Relaxed structures: Fm-3m Li2S(111) on R-3m TlBiS2(0001)

2 cells of Li2S(111) on 2 of TlBiS2(0001), with [10-1] along [11-20]; the film is strained by +2.5% and +2.5% in the plane and −0.8% along its normal. The learned potential PET-MAD placed the film on the substrate, for up to three pairs of terminations. DFT then relaxed up to 6 Å on each side of the interface, with the rest of the substrate held and the rest of the film rigid, and the same atoms of each slab alone.

The interface (6 Bi, 24 Li, 24 S and 6 Tl atoms), relaxed in r2SCAN+rVV10:
60
Lattice="-2.0503 3.5511 0 -6.1508 -3.5511 0 0 0 53.76" pbc="T T F"
Tl -4.155 -0.032 6.647
S -2.12 -1.221 8.488
S -6.098 -1.146 8.542
Bi -4.119 -2.373 10.075
Bi -2.064 1.182 10.084
S -0.066 -0.035 11.63
S -4.035 0.043 11.667
Tl -6.151 -1.184 13.763
Tl -2.05 -1.184 13.763
S -4.101 -2.367 15.869
S -2.05 1.184 15.869
Bi -4.1 0 17.439
Bi 0 0 17.439
S -6.151 -1.184 19.008
S -2.05 -1.184 19.008
Tl -4.101 -2.367 21.114
Tl -2.05 1.184 21.114
S -4.051 0.026 23.243
S -2.081 3.531 23.183
Bi -6.19 -1.21 24.743
Bi -4.069 2.383 24.802
S -6.224 1.138 26.277
S -1.974 1.225 26.397
Tl -4.15 -0.034 27.944
Li -1.754 1.35 29.184
Li -6.087 1.215 29.869
S -3.968 2.438 30.28
S -6.041 -1.126 30.384
Li -8.153 0.022 31.157
Li -3.866 0.129 31.15
Li -6.021 -1.116 32.794
Li -3.974 2.433 32.777
S -8.077 0.064 33.594
S -3.966 0.07 33.583
Li -6.022 1.251 34.389
Li -1.922 1.251 34.389
Li -8.07 0.067 36.031
Li -3.969 0.067 36.031
S -6.02 1.251 36.831
S -1.92 1.251 36.831
Li -6.022 -1.116 37.63
Li -3.972 2.435 37.63
Li -6.02 1.251 39.273
Li -1.919 1.251 39.273
S -6.02 -1.116 40.073
S -3.97 2.435 40.073
Li -8.072 0.067 40.871
Li -3.972 0.067 40.871
Li -6.02 -1.116 42.514
Li -3.969 2.435 42.514
S -8.071 0.067 43.297
S -3.97 0.067 43.297
Li -6.023 1.249 44.107
Li -1.922 1.25 44.107
Li -8.069 0.068 45.725
Li -3.969 0.068 45.725
S -6.021 1.251 46.552
S -1.921 1.251 46.552
Li -6.023 -1.117 47.166
Li -3.973 2.434 47.166

The strained slab of Fm-3m Li2S(111) alone (24 Li and 12 S atoms), relaxed in r2SCAN+rVV10:
36
Lattice="-2.0503 3.5511 0 -6.1508 -3.5511 0 0 0 30.72" pbc="T T F"
Li -6.016 1.254 6.644
Li -1.915 1.254 6.644
S -6.016 -1.114 7.261
S -3.966 2.437 7.261
Li -8.068 0.069 8.088
Li -3.967 0.069 8.088
Li -6.018 -1.116 9.705
Li -3.968 2.435 9.705
S -8.07 0.068 10.517
S -3.969 0.068 10.517
Li -6.021 1.251 11.298
Li -1.921 1.251 11.298
Li -8.069 0.067 12.941
Li -3.968 0.067 12.941
S -6.019 1.251 13.741
S -1.919 1.251 13.741
Li -6.021 -1.116 14.539
Li -3.971 2.435 14.539
Li -6.019 1.251 16.182
Li -1.918 1.251 16.182
S -6.019 -1.116 16.982
S -3.969 2.435 16.982
Li -8.072 0.067 17.78
Li -3.971 0.067 17.78
Li -6.019 -1.116 19.423
Li -3.968 2.435 19.423
S -8.07 0.067 20.206
S -3.969 0.067 20.206
Li -6.022 1.249 21.016
Li -1.921 1.25 21.016
Li -8.068 0.068 22.634
Li -3.968 0.068 22.634
S -6.02 1.251 23.461
S -1.92 1.251 23.461
Li -6.022 -1.117 24.076
Li -3.972 2.434 24.076
